Relaxed surfaces of CuPd9Mg2Cr8Pt4 (P4/mmm)

Miller indices refer to the conventional cell with roughly a = 5.6 Å, c = 11.4 Å. A slab's termination, or an adsorbate's site, needn't be the most stable one. Unless it was free, the lattice is the bulk crystal's, which may come from another functional.

A (001) slab (16 Cr, 2 Cu, 4 Mg, 18 Pd and 8 Pt atoms, net moment 0.1 μB), relaxed in RPBE with the first 32 atoms held:
48
Lattice="5.6058 0 0 0 5.6058 0 0 0 35.4103" pbc="T T F"
Cr 0 0 11.044
Cr 2.803 0 11.023
Cr 0 2.803 11.023
Cr 2.803 2.803 11.03
Pt 1.402 1.402 12.933
Pt 4.203 1.402 12.933
Pt 1.402 4.203 12.933
Pt 4.203 4.203 12.933
Cr 0 0 14.822
Cr 2.803 0 14.843
Cr 0 2.803 14.843
Cr 2.803 2.803 14.836
Pd 1.393 1.393 16.704
Pd 4.213 1.393 16.704
Pd 1.393 4.213 16.704
Pd 4.213 4.213 16.704
Cu 0 0 18.706
Mg 2.803 0 18.706
Mg 0 2.803 18.706
Pd 2.803 2.803 18.706
Pd 1.393 1.393 20.707
Pd 4.213 1.393 20.707
Pd 1.393 4.213 20.707
Pd 4.213 4.213 20.707
Cr 0 0 22.59
Cr 2.803 0 22.569
Cr 0 2.803 22.569
Cr 2.803 2.803 22.576
Pt 1.402 1.402 24.479
Pt 4.203 1.402 24.479
Pt 1.402 4.203 24.479
Pt 4.203 4.203 24.479
Mg 2.803 0 7.135
Mg 0 2.803 7.135
Pd 2.803 2.803 7.104
Cu 0 0 7.397
Pd 1.404 1.404 9.154
Pd 4.202 1.404 9.154
Pd 1.404 4.202 9.154
Pd 4.202 4.202 9.154
Cr 0 0 26.381
Cr 2.803 0 26.381
Cr 0 2.803 26.381
Cr 2.803 2.803 26.384
Pd 1.401 1.401 28.187
Pd 4.205 1.401 28.187
Pd 1.401 4.205 28.187
Pd 4.205 4.205 28.187

A (001) slab with O added as an adsorbate (16 Cr, 2 Cu, 4 Mg, 1 O, 18 Pd and 8 Pt atoms, net moment 0.2 μB), relaxed in RPBE with the first 40 atoms held:
49
Lattice="5.6058 0 0 0 5.6058 0 0 0 35.4103" pbc="T T F"
Pd 1.401 1.401 5.974
Pd 4.205 1.401 5.974
Pd 1.401 4.205 5.974
Pd 4.205 4.205 5.974
Cr 0 0 7.779
Cr 2.803 0 7.779
Cr 0 2.803 7.779
Cr 2.803 2.803 7.776
Pt 1.402 1.402 9.681
Pt 4.203 1.402 9.681
Pt 1.402 4.203 9.681
Pt 4.203 4.203 9.681
Cr 0 0 11.57
Cr 2.803 0 11.592
Cr 0 2.803 11.592
Cr 2.803 2.803 11.584
Pd 1.393 1.393 13.453
Pd 4.213 1.393 13.453
Pd 1.393 4.213 13.453
Pd 4.213 4.213 13.453
Cu 0 0 15.454
Mg 2.803 0 15.454
Mg 0 2.803 15.454
Pd 2.803 2.803 15.454
Pd 1.393 1.393 17.456
Pd 4.213 1.393 17.456
Pd 1.393 4.213 17.456
Pd 4.213 4.213 17.456
Cr 0 0 19.339
Cr 2.803 0 19.317
Cr 0 2.803 19.317
Cr 2.803 2.803 19.325
Pt 1.402 1.402 21.227
Pt 4.203 1.402 21.227
Pt 1.402 4.203 21.227
Pt 4.203 4.203 21.227
Cr 0 0 23.116
Cr 2.803 0 23.138
Cr 0 2.803 23.138
Cr 2.803 2.803 23.13
Pd 1.41 1.41 24.941
Pd 4.205 1.397 24.995
Pd 1.397 4.205 24.995
Pd 4.211 4.211 25.082
Cu 5.537 5.537 26.858
Pd 2.885 2.885 27.033
Mg 2.696 0.051 27.153
Mg 0.051 2.696 27.153
O 1.158 1.158 27.793

A (001) slab with CO added as an adsorbate (1 C, 16 Cr, 2 Cu, 4 Mg, 1 O, 18 Pd and 8 Pt atoms, net moment 0.4 μB), relaxed in RPBE with the first 40 atoms held:
50
Lattice="5.6058 0 0 0 5.6058 0 0 0 35.4103" pbc="T T F"
Pd 1.401 1.401 5.974
Pd 4.205 1.401 5.974
Pd 1.401 4.205 5.974
Pd 4.205 4.205 5.974
Cr 0 0 7.779
Cr 2.803 0 7.779
Cr 0 2.803 7.779
Cr 2.803 2.803 7.776
Pt 1.402 1.402 9.681
Pt 4.203 1.402 9.681
Pt 1.402 4.203 9.681
Pt 4.203 4.203 9.681
Cr 0 0 11.57
Cr 2.803 0 11.592
Cr 0 2.803 11.592
Cr 2.803 2.803 11.584
Pd 1.393 1.393 13.453
Pd 4.213 1.393 13.453
Pd 1.393 4.213 13.453
Pd 4.213 4.213 13.453
Cu 0 0 15.454
Mg 2.803 0 15.454
Mg 0 2.803 15.454
Pd 2.803 2.803 15.454
Pd 1.393 1.393 17.456
Pd 4.213 1.393 17.456
Pd 1.393 4.213 17.456
Pd 4.213 4.213 17.456
Cr 0 0 19.339
Cr 2.803 0 19.317
Cr 0 2.803 19.317
Cr 2.803 2.803 19.325
Pt 1.402 1.402 21.227
Pt 4.203 1.402 21.227
Pt 1.402 4.203 21.227
Pt 4.203 4.203 21.227
Cr 0 0 23.116
Cr 2.803 0 23.138
Cr 0 2.803 23.138
Cr 2.803 2.803 23.13
Pd 1.412 1.412 25.016
Pd 4.193 1.412 25.016
Pd 1.412 4.193 25.016
Pd 4.193 4.193 25.016
Cu 0 0 26.709
Mg 2.802 0 26.995
Mg 0 2.802 26.995
Pd 2.803 2.804 27.199
C 2.804 2.802 29.103
O 2.805 2.803 30.265
